Relaxed structures from a DFT study of a Si dangling bond (backed by one Ge, one O and one Si) near the interface of HfO2/SiO2 on Si0.5Ge0.5(001) strained to Si

They can include metastable forms and reference structures, such as a clean host or a free molecule. Learned potentials proposed many of the starting structures, and made any amorphous part.

A periodic cell (Ge80H7Hf66O260Si164, charge -1), relaxed in HSE06:
577
Lattice="10.8885 10.8885 0 -10.8885 10.8885 0 1.0953 -0.3708 38.3968" pbc="T T T"
O -8.037 13.614 0.01
O 2.851 13.614 0.011
O -2.568 8.104 0.062
O -2.568 18.992 0.06
Si -1.427 20.143 0.149
Si 1.968 7.045 0.247
Si -1.426 9.255 0.15
Si -6.856 9.427 0.239
Si 4.031 9.427 0.237
Si -6.859 14.731 0.173
Si 4.029 14.73 0.173
Si 1.969 17.934 0.246
Si 1.601 1.719 0.278
Si 1.601 12.607 0.278
Si -3.673 6.955 0.355
Si -3.414 12.679 0.447
Si 7.475 12.679 0.446
Si -3.673 17.844 0.353
Si -1.781 3.599 0.454
Si -1.782 14.487 0.454
Si 0.205 8.096 1.449
Si 0.205 18.985 1.447
Ge -5.287 8.214 1.536
Ge 5.601 8.215 1.534
Si -8.056 10.967 1.508
Si 2.832 10.966 1.508
Si 3.015 5.471 1.58
Si -2.421 10.912 1.578
Si 8.468 10.912 1.577
Si -5.248 13.626 1.558
Si 5.641 13.626 1.558
Si 3.015 16.359 1.579
Ge 0.07 2.784 1.676
Si -2.581 5.396 1.692
Ge 0.069 13.672 1.675
Si -2.582 16.285 1.69
Si -1.126 6.777 2.939
Ge -9.353 9.506 2.892
Ge 1.536 9.506 2.893
Si -6.639 12.257 2.918
Si 4.249 12.257 2.917
Si -1.128 17.667 2.936
Ge 1.543 4.183 2.985
Ge -6.58 6.829 3.026
Ge 4.309 6.83 3.026
Ge -3.88 9.586 2.955
Ge 7.008 9.586 2.953
Ge 1.543 15.071 2.984
Ge -1.143 1.307 3.108
Ge -3.967 4.081 3.073
Ge -1.143 12.195 3.109
Ge -3.967 14.971 3.072
Si -2.504 8.153 4.303
Si -7.977 13.62 4.313
Si 2.911 13.619 4.312
Si -2.505 19.042 4.302
Si -2.536 2.725 4.422
Si 0.162 5.48 4.415
Si -7.972 8.213 4.363
Si 2.917 8.213 4.364
Si -5.311 10.905 4.351
Si 5.578 10.904 4.35
Si -2.536 13.614 4.422
Si 0.159 16.368 4.41
Ge -5.264 5.479 4.5
Ge 5.624 5.479 4.499
Ge -10.636 10.83 4.455
Ge 0.253 10.829 4.456
Ge 1.607 1.397 5.813
Si -1.174 4.09 5.793
Ge 4.184 4.086 5.804
Ge 1.566 6.833 5.764
Ge -3.828 6.861 5.832
Ge 7.059 6.863 5.831
Si -6.622 9.545 5.776
Ge -1.216 9.494 5.794
Si 4.267 9.545 5.777
Ge 9.671 9.496 5.792
Ge -3.913 12.234 5.765
Ge 6.975 12.234 5.765
Ge 1.608 12.284 5.812
Si -1.174 14.979 5.792
Ge 4.184 14.973 5.803
Ge 1.563 17.72 5.758
Si 0.163 2.73 7.19
Si -2.496 5.438 7.208
Si 2.895 5.493 7.205
Si -5.279 8.194 7.192
Ge 0.182 8.154 7.22
Si 5.61 8.194 7.193
Si -7.938 10.897 7.201
Si -2.538 10.903 7.178
Si 2.951 10.896 7.203
Si 8.351 10.905 7.179
Ge -5.276 13.619 7.187
Si 0.162 13.616 7.188
Ge 5.615 13.621 7.188
Si -2.498 16.327 7.207
Si 2.892 16.382 7.199
Ge 0.183 19.044 7.215
Si -1.198 1.364 8.567
Ge -3.893 4.103 8.611
Ge 1.547 4.108 8.579
Si -6.623 6.812 8.575
Si 4.269 6.815 8.582
Ge -3.87 9.533 8.587
Ge 7.017 9.537 8.587
Ge -9.327 9.553 8.608
Ge 1.566 9.551 8.611
Si -1.195 12.249 8.565
Ge -6.626 12.269 8.637
Ge 4.266 12.268 8.637
Ge -3.897 14.994 8.61
Ge 1.549 14.992 8.575
Ge -1.192 6.8 8.656
Ge -1.195 17.694 8.652
Si 2.938 2.806 10
Si 5.585 5.452 9.996
Si -7.939 8.171 9.978
Si -2.537 8.195 10.04
Si 2.944 8.164 9.986
Si 8.354 8.201 10.041
Ge -5.212 10.911 10.037
Si 0.107 10.87 9.963
Ge 5.679 10.914 10.043
Si 11.001 10.88 9.963
Si -2.545 13.58 9.976
Si 8.352 13.588 9.984
Si 2.942 13.695 10.001
Si 5.588 16.348 9.987
Ge 0.193 5.436 10.072
Ge 0.193 16.325 10.061
Ge 1.535 1.377 11.24
Ge 1.545 12.25 11.233
Ge -1.262 4.071 11.426
Ge -3.92 6.798 11.383
Ge 6.965 6.808 11.384
Ge 1.592 6.853 11.446
Ge -6.588 9.514 11.412
Si -1.201 9.537 11.445
Ge 4.302 9.513 11.41
Si 9.682 9.556 11.442
Ge -1.264 14.957 11.409
Si 4.3 15.009 11.444
Ge 1.593 17.743 11.431
Si 4.283 4.124 11.451
Ge -3.852 12.274 11.504
Ge 7.039 12.28 11.507
Si -7.967 10.981 12.636
Si 2.92 10.969 12.648
Ge 0.186 2.668 12.724
Ge 0.159 13.521 12.7
Si -2.571 5.496 12.822
Si 2.952 5.487 12.845
Si 0.139 8.168 12.817
Si -2.593 16.359 12.813
Si 2.982 16.403 12.826
Si 0.163 19.087 12.796
Ge -5.21 8.172 12.904
Ge 5.669 8.168 12.913
Si -2.552 10.825 12.915
Si 8.351 10.852 12.931
Si -5.277 13.637 12.866
Si 5.629 13.649 12.88
Ge -9.277 9.616 14.031
Ge 1.606 9.592 14.028
Ge 1.553 14.962 14.006
Ge 1.46 4.167 14.085
Si -6.666 12.223 14.144
Si 4.245 12.208 14.139
Si -1.2 17.715 14.148
Si -1.129 6.742 14.191
Ge -1.14 12.166 14.251
Ge 9.755 12.207 14.26
Ge -3.933 15.012 14.299
Ge 6.99 15.022 14.299
Ge 4.197 6.879 14.375
Ge 4.215 17.776 14.38
Ge -3.847 9.505 14.477
Ge 7.033 9.523 14.467
Si 2.61 2.556 15.345
Si 0 16.111 15.327
Si 2.638 13.393 15.363
Si 0.553 0.213 15.51
Si -2.146 3.035 15.51
Si -7.618 8.807 15.512
Si 3.263 8.794 15.52
Si 5.055 10.447 15.495
Si -5.829 10.459 15.483
Si 0.555 11.074 15.51
Si -2.19 13.87 15.474
Si -5.021 5.772 15.644
Si 5.847 5.778 15.648
Si 0.125 5.37 15.664
Si -2.588 7.796 15.743
Si 8.26 7.831 15.763
O 1.574 1.415 15.908
O 1.566 12.29 15.912
O -1.082 15.003 15.928
O -1.071 4.149 15.992
O -3.822 6.781 16.08
O 7.065 6.774 16.079
H 0.743 16.757 16.429
O 3.108 3.287 16.717
O 3.094 14.182 16.712
O -2.726 13.12 16.822
O 8.156 13.134 16.822
O 0.336 10.275 16.926
H -5.592 10.929 16.879
H 5.303 10.927 16.885
O 0.341 21.178 16.923
O -8.374 8.697 16.997
O 2.527 8.707 17.009
O 5.156 5.405 17.07
O 5.163 16.281 17.062
O -1.925 8.047 17.243
O -1.932 18.95 17.244
Si 1.31 9.367 17.87
Si 1.314 20.27 17.863
Si 2.62 3.363 18.252
Si -3.001 13.616 18.331
Si 7.891 13.608 18.337
Si 2.618 14.259 18.253
O -4.39 14.438 18.281
O 6.502 14.437 18.308
O -0.813 16.803 18.331
O 1.101 3.952 18.402
O -0.842 5.9 18.395
O 1.1 14.87 18.375
Si 5.329 4.644 18.467
Si -1.059 7.495 18.503
Si 5.335 15.535 18.467
Si -1.061 18.392 18.502
O 0.371 19.139 18.532
O 0.372 8.244 18.551
O -1.625 3.447 18.838
O -1.628 14.364 18.803
O -8.186 12.774 18.884
O 2.689 12.782 18.882
O 3.842 15.088 18.947
O 3.844 4.192 18.955
Si -0.346 4.469 18.974
O 1.983 10.253 19.05
Si -0.348 15.377 18.958
O -8.896 10.248 19.051
O -3.372 12.383 19.282
O 7.506 12.363 19.271
O -4.955 5.591 19.642
O 5.943 5.579 19.642
Si -8.792 11.652 19.849
Si 2.089 11.654 19.847
O -1.841 7.778 19.94
O -1.836 18.645 19.939
O 0.595 1.275 20.226
O 0.591 12.174 20.224
O -4.192 10.084 20.303
O 6.698 10.072 20.304
O -0.133 15.599 20.535
O -0.117 4.684 20.554
Si -3.322 11.44 20.575
Si 7.564 11.433 20.57
O -1.732 11.146 20.789
O 9.155 11.145 20.787
Si -4.488 5.193 21.14
Si -4.486 16.077 21.143
O -7.927 11.494 21.2
O 2.959 11.501 21.195
Si -0.469 1.034 21.386
O -3.044 4.544 21.416
Si -0.469 11.926 21.387
O -3.041 15.428 21.418
Si -1.663 7.993 21.535
Si -1.659 18.878 21.536
Hf -4.86 8.8 21.617
Hf 6.027 8.796 21.622
O -4.493 6.663 21.846
O 6.399 6.66 21.845
O -5.584 15.05 21.784
O 5.304 15.051 21.78
O -0.499 19.833 21.938
O 3.279 5.771 22.006
O -0.508 8.948 21.954
O -3.791 12.108 21.961
O 7.095 12.102 21.957
O 3.281 16.661 22.004
Hf -1.147 4.467 22.143
Hf -1.144 15.359 22.143
O -0.831 2.412 22.238
O -6.704 8.243 22.226
O 4.182 8.241 22.22
O -0.83 13.307 22.235
O -1.547 6.577 22.382
O -3.01 8.559 22.36
O 7.884 8.556 22.358
O -1.543 17.465 22.385
O 2.871 3.164 22.516
Si 3.912 4.38 22.534
O 1.587 7.715 22.485
O 2.871 14.055 22.513
Si 3.913 15.27 22.532
O 1.589 18.603 22.483
O 0.185 0.282 22.667
Si 3.046 7.2 22.705
O 0.19 11.176 22.665
Si 3.048 18.089 22.706
O -5.436 10.262 22.903
O 5.45 10.262 22.904
Hf -7.73 11.937 23.108
Hf 3.158 11.938 23.104
O 0.412 4.815 23.482
Hf 0.726 9.245 23.459
O 0.415 15.704 23.477
Hf 0.726 20.133 23.455
Hf -3.28 6.64 23.648
O -8.265 9.969 23.615
O 2.625 9.972 23.612
Hf -3.279 17.529 23.649
Hf -4.282 11.746 23.848
Hf 6.605 11.747 23.846
O -5.97 12.834 23.902
O 4.916 12.834 23.9
O 1.607 1.829 24.056
O 1.61 12.719 24.057
O 3.867 4.613 24.188
O -4.391 5.018 24.159
O 3.867 15.501 24.186
O -4.39 15.907 24.159
Hf -0.428 1.552 24.277
O -2.009 4.878 24.279
Hf -0.425 12.443 24.278
O -2.456 12.881 24.334
O 8.429 12.882 24.333
O -2.006 15.764 24.274
O 3.378 7.222 24.378
O -4.977 7.615 24.383
O 5.912 7.617 24.378
Hf -6.412 9.2 24.449
O 3.378 18.109 24.378
Hf 1.867 3.84 24.505
Hf 4.475 9.203 24.45
Hf 1.869 14.729 24.505
O 0.602 7.839 24.992
O 0.601 18.726 24.99
Hf -0.436 6.042 25.057
O -2.132 7.45 25.11
O -0.223 10.621 25.063
O 10.664 10.619 25.063
Hf -0.435 16.93 25.057
O -2.131 18.337 25.109
O -4.641 10.166 25.221
O 6.248 10.166 25.22
Hf 5.072 5.93 25.32
Hf -3.36 14.506 25.343
Hf 7.527 14.507 25.343
Hf 5.072 16.817 25.321
O -7.15 11.233 25.397
O 3.74 11.231 25.398
O 0.14 3.074 25.59
O 0.141 13.965 25.589
O 1.403 5.494 25.787
O 1.403 16.383 25.786
O -4.288 12.576 25.855
O 6.599 12.575 25.855
Hf -6.324 13.088 26.033
Hf 4.565 13.087 26.033
O 2.74 3.015 26.222
O 2.74 13.904 26.222
Hf 2.185 7.326 26.337
O -5.274 14.907 26.265
O 5.613 14.906 26.266
Hf 2.185 18.215 26.336
O -7.152 8.785 26.352
O 3.737 8.785 26.353
O -4.162 6.277 26.662
O 6.727 6.279 26.661
O 3.784 6.037 26.838
O -2.251 9.775 26.849
O 8.637 9.774 26.849
O 3.783 16.925 26.838
O -1.075 6.005 26.935
O -1.075 16.893 26.933
Hf -2.558 7.587 27.107
Hf 8.33 7.588 27.107
Hf -0.332 10.435 27.115
Hf 10.556 10.434 27.114
Hf -4.034 10.653 27.08
Hf 6.854 10.654 27.079
O 1.485 0.779 27.184
O -2.874 3.761 27.24
O 1.31 9.129 27.202
Hf -7.839 10.48 27.236
Hf 3.049 10.479 27.238
O 1.486 11.669 27.185
O -2.873 14.65 27.239
O 1.31 20.017 27.2
O -0.931 1.462 27.372
O -0.93 12.351 27.371
Hf 0.965 2.718 27.486
Hf 0.966 13.607 27.486
O -6.167 11.796 27.675
O 4.721 11.796 27.676
O -4.355 8.832 27.888
O 6.532 8.833 27.888
Hf -4.349 4.924 28.226
Hf -4.349 15.813 28.224
O -0.885 7.941 28.349
O -0.885 18.829 28.347
O 1.972 6.91 28.395
O 1.971 17.798 28.395
O -0.473 3.92 28.529
O -3.599 12.036 28.509
O 7.29 12.035 28.509
O -0.473 14.809 28.529
O 2.269 3.794 28.646
O 2.269 14.682 28.646
Hf -1.986 13.393 28.706
Hf 8.902 13.393 28.706
Hf 3.407 5.476 28.819
O -5.952 14.577 28.799
O 4.936 14.577 28.801
Hf 3.407 16.365 28.819
O -2.835 6.18 28.875
O -2.834 17.068 28.874
Hf -0.903 5.864 29.073
Hf -0.903 16.753 29.072
O -5.642 6.404 29.174
O 5.247 6.404 29.174
O -8.088 9.725 29.2
O 2.801 9.725 29.202
O -0.237 10.335 29.196
O 10.651 10.334 29.196
Hf 0.86 8.516 29.304
Hf 0.861 19.405 29.303
Hf -5.263 12.777 29.528
Hf 5.625 12.777 29.529
O 0.953 1.873 29.685
Hf -5.089 8.34 29.716
Hf 5.799 8.341 29.716
O 0.952 12.763 29.685
O -3.561 14.359 29.737
O 7.327 14.358 29.738
O -5.453 10.492 29.976
O 5.436 10.492 29.977
O -7.128 12.403 30.223
O 3.76 12.403 30.224
O 0.206 6.941 30.438
O 0.205 17.83 30.437
Hf 2.387 2.977 30.526
Hf 2.388 13.866 30.526
O -1.59 12.765 30.593
O 9.298 12.764 30.594
O 2.927 5.111 30.702
O -3.48 8.22 30.7
O 7.409 8.22 30.7
O 2.926 16 30.702
Hf -7.248 10.373 30.848
Hf 3.641 10.373 30.849
Hf 0.034 11.378 30.908
Hf 10.923 11.378 30.908
O -1.317 4.651 31.081
O -1.316 15.54 31.081
O -6.444 8.488 31.219
O 4.444 8.488 31.22
O 0.928 9.361 31.211
O 0.93 20.249 31.211
O -5.006 13.391 31.571
O 5.883 13.39 31.572
Hf -2.929 14.132 31.725
Hf 7.959 14.131 31.726
O 1.977 0.848 31.925
O 1.976 11.736 31.925
O 1.096 3.691 31.984
O 1.096 14.579 31.985
Si -0.274 4.495 32.293
Si -3.143 8.41 32.266
Si 7.746 8.409 32.265
Si -0.274 15.384 32.293
O 3.539 3.39 32.387
O -3.781 4.924 32.416
O 3.539 14.279 32.386
O -3.781 15.813 32.415
O -1.685 7.846 32.521
Hf 0.303 7.867 32.471
O -1.685 18.735 32.521
Hf 0.304 18.755 32.471
O 2.43 7.217 32.584
O -3.39 9.953 32.646
O 7.499 9.953 32.646
O -0.979 10.989 32.601
O 9.91 10.988 32.601
O 2.43 18.106 32.584
Hf 2.547 5.191 32.782
Si -6.03 13.491 32.84
Si 4.858 13.491 32.841
Hf 2.547 16.079 32.782
O 0.385 5.812 32.939
O 0.385 16.701 32.938
O -7.642 9.843 33.02
O 3.247 9.843 33.02
O -3.045 12.595 32.954
O 7.844 12.594 32.954
O -4.347 7.592 33.081
O 6.541 7.592 33.081
O -6.608 12.01 33.201
O 4.28 12.01 33.201
O 4.767 5.956 33.268
Hf -6.797 7.956 33.285
Hf 4.091 7.956 33.285
Si -2.446 11.138 33.251
Si 8.443 11.137 33.251
Si -8.114 11.364 33.314
Si 2.774 11.363 33.314
O 4.767 16.845 33.269
O -1.076 3.577 33.398
Si -4.475 5.943 33.423
Si 6.414 5.943 33.422
O -1.076 14.466 33.398
O -5.436 14.201 34.18
O 5.452 14.201 34.181
O 0.321 8.714 34.264
O 0.321 19.603 34.263
O 1.948 0.778 34.627
O 1.948 11.666 34.628
O 2.477 5.211 34.74
O 2.476 16.1 34.74
O -3.67 5.846 34.836
O -3.67 16.734 34.835
O -2.595 10.956 34.872
O 8.294 10.956 34.872
Si -0.87 3.425 35.06
O 3.454 7.621 35.139
Si -0.87 14.313 35.06
O 3.454 18.51 35.139
O 0.651 2.869 35.412
O 0.651 13.757 35.412
O -1.221 4.905 35.586
O -1.595 7.454 35.579
O -2.068 13.389 35.581
O 8.821 13.388 35.581
O -1.221 15.793 35.586
O -1.596 18.343 35.578
O 3.511 2.524 35.656
Si -0.103 8.133 35.7
O 3.511 13.412 35.656
Si -5.754 13.675 35.708
Si 5.135 13.674 35.708
Si -0.104 19.022 35.699
Si 1.985 1.937 35.77
Si -2.367 6.049 35.797
Si 2.48 6.459 35.763
O -4.665 12.452 35.826
O 6.224 12.452 35.826
Si 1.985 12.825 35.77
Si -2.367 16.938 35.797
Si 2.48 17.348 35.763
Si -3.054 12.129 35.882
Si 7.835 12.129 35.882
O 0.974 6.982 36.045
O 0.973 17.871 36.044
O -0.048 9.2 36.952
O -5.424 14.662 36.963
O 5.464 14.661 36.964
O -0.049 20.089 36.95
O 1.906 1.223 37.218
O 2.895 5.89 37.226
O 1.906 12.111 37.218
O 2.895 16.779 37.225
O -2.976 5.955 37.296
O -2.977 16.844 37.294
H -5.165 9.606 37.388
H 5.719 9.608 37.386
O -2.738 11.674 37.386
O 8.15 11.674 37.386
H -0.23 3.647 37.512
H -0.23 14.534 37.511
O -6.88 7.939 38.221
O 4.005 7.94 38.221
